Relaxed structures from a DFT study of interstitial H in amorphous InGaZnO4 (cooled at 3 K/ps)

They can include metastable forms and reference structures, such as a clean host or a free molecule. Learned potentials proposed many of the starting structures, and made any amorphous part.

A periodic cell (Ga24HIn24O96Zn24, charge -1), relaxed in HSE06:
169
Lattice="12.8569 0 0 0 12.8569 0 0 0 12.8569" pbc="T T T"
O 9.693 1.772 0.06
Ga 9.613 7.345 0.147
O 3.84 12.699 0.104
In 7.97 2.987 0.236
O 9.842 9.123 0.197
Ga 2.505 1.209 0.254
Zn 2.418 11.176 0.406
O 1.166 12.701 0.425
Zn 10.276 12.825 0.556
O 6.403 4.505 0.731
O 6.669 9.29 0.685
O 10.944 6.317 0.885
Zn 12.811 6.829 0.869
O 3.847 7.165 0.863
Ga 4.628 4.068 0.976
O 7.988 6.875 0.986
Zn 4.315 9.044 1.023
O 0.093 8.74 1.074
In 5.481 0.557 1.21
O 4.122 2.245 1.222
Zn 0.336 3.606 1.197
O 1.129 5.378 1.363
Zn 7.527 10.966 1.354
In 11.123 10.138 1.477
O 7.073 1.78 1.692
O 1.509 2.099 1.712
O 9.272 4.055 1.669
O 9.295 11.595 1.732
O 11.293 0.713 2.075
Zn 10.41 2.441 2.142
O 2.824 10.2 2.071
Ga 6.768 8.157 2.197
O 6.002 11.733 2.25
In 0.4 0.221 2.353
In 7.713 5.253 2.402
Ga 10.789 5.293 2.453
O 3.905 4.601 2.568
O 12.827 11.001 2.683
O 11.796 3.741 2.754
O 5.045 8.835 2.841
In 1.211 9.145 2.788
In 4.147 6.746 2.986
In 2.983 2.656 3.095
Ga 1.216 5.713 3.118
O 6.264 6.566 3.1
O 2.15 7.282 3.349
O 8.017 8.971 3.258
In 4.434 10.941 3.325
Zn 9.651 12.685 3.343
O 3.502 0.014 3.45
Ga 7.418 2.246 3.416
O 10.876 9.351 3.386
O 9.442 6.075 3.51
O 12.303 6.23 3.502
O 9.187 1.786 3.633
Zn 9.665 8.006 3.827
O 7.031 3.97 3.901
O 1.588 4.184 4.105
O 0.897 1.02 4.304
O 6.285 1.29 4.47
Ga 7.612 10.012 4.685
In 11.938 10.563 4.667
O 8.505 11.609 4.677
Zn 12.618 3.746 4.772
O 11.053 12.482 4.767
O 0.491 8.834 4.881
Zn 6.086 5.327 4.972
O 5.969 10.89 5.014
O 3.676 2.662 5.051
O 4.23 6.019 5.102
In 2.509 12.72 5.21
Zn 9.679 2.407 5.433
Zn 2.994 4.482 5.448
In 12.441 7.016 5.432
O 3.321 10.481 5.354
O 0.871 11.398 5.446
Ga 12.382 0.657 5.478
Zn 9.366 5.853 5.503
Ga 5.34 2.282 5.694
O 10.462 7.471 5.704
O 11.674 2.37 5.774
In 7.015 12.666 5.849
Ga 1.683 9.79 6.027
O 8.084 9.001 6.136
O 9.361 4.111 6.246
O 7.442 6.202 6.193
O 5.275 8.373 6.23
O 0.002 5.184 6.261
Ga 4.846 10.136 6.333
Zn 9.722 11.946 6.254
O 8.748 0.983 6.36
O 5.813 3.876 6.57
Ga 3.994 6.976 6.704
O 11.044 10.52 6.701
O 2.541 8.13 6.822
O 5.778 1.077 7.018
Ga 6.862 7.793 6.984
Zn 9.883 8.935 6.969
O 2.879 0.261 7.171
O 12.482 0.151 7.289
O 2.939 5.047 7.312
In 7.731 4.445 7.428
O 8.196 11.665 7.582
O 0.742 9.878 7.691
O 5.271 11.075 7.788
In 11.238 1.978 8.039
Zn 4.445 3.943 8.01
Ga 12.311 11.229 8.036
In 0.989 4.927 8.087
O 5.213 6.577 8.055
Zn 1.383 0.904 8.155
H 6.661 2.228 8.172
Ga 1.653 8.412 8.439
In 4.573 0.25 8.508
In 8.642 0.714 8.474
O 0.397 2.627 8.512
O 7.403 2.677 8.639
O 0.578 6.982 8.588
O 10.136 8.17 8.698
O 7.311 8.364 8.683
O 3.875 2.31 8.964
O 8.561 5.533 8.983
In 7.01 10.633 8.976
Ga 8.681 7.321 9.393
O 2.78 9.415 9.442
O 1.085 12.284 9.438
Zn 11.737 7.456 9.461
O 6.586 12.829 9.471
O 11.456 11.26 9.653
O 5.182 4.485 9.88
Ga 5.124 6.347 9.865
Ga 2.339 11.095 9.999
O 10.777 3.05 10.056
O 1.507 4.526 10.112
O 3.858 12.092 10.232
Zn 9.868 4.748 10.325
O 11.561 5.718 10.284
Zn 6.816 3.509 10.386
O 8.952 0.591 10.575
In 3.388 3.42 10.64
O 5.732 9.992 10.588
O 8.409 10.247 10.582
In 0.269 2.662 10.669
O 3.583 7.001 10.659
Zn 4.122 8.863 10.736
O 11.906 8.638 10.955
In 10.377 9.986 10.992
Ga 7.176 0.469 11.124
O 6.246 7.038 11.127
Ga 10.285 1.709 11.18
Ga 0.22 5.437 11.229
O 12.002 1.065 11.296
O 8.87 7.357 11.263
In 12.744 12.045 11.258
O 2.138 2.033 11.518
O 8.265 4.338 11.469
In 7.237 8.869 11.607
O 1.38 10.584 11.568
O 6.572 2.095 11.699
Ga 4.9 11.454 11.652
O 1.176 6.844 11.994
Zn 0.594 8.859 11.975
O 12.671 3.946 12.239
Zn 7.205 5.832 12.243
Ga 2.998 6.366 12.333
O 3.881 10.036 12.332
O 3.617 4.605 12.361
O 6.467 12.2 12.398
O 11.233 11.352 12.533
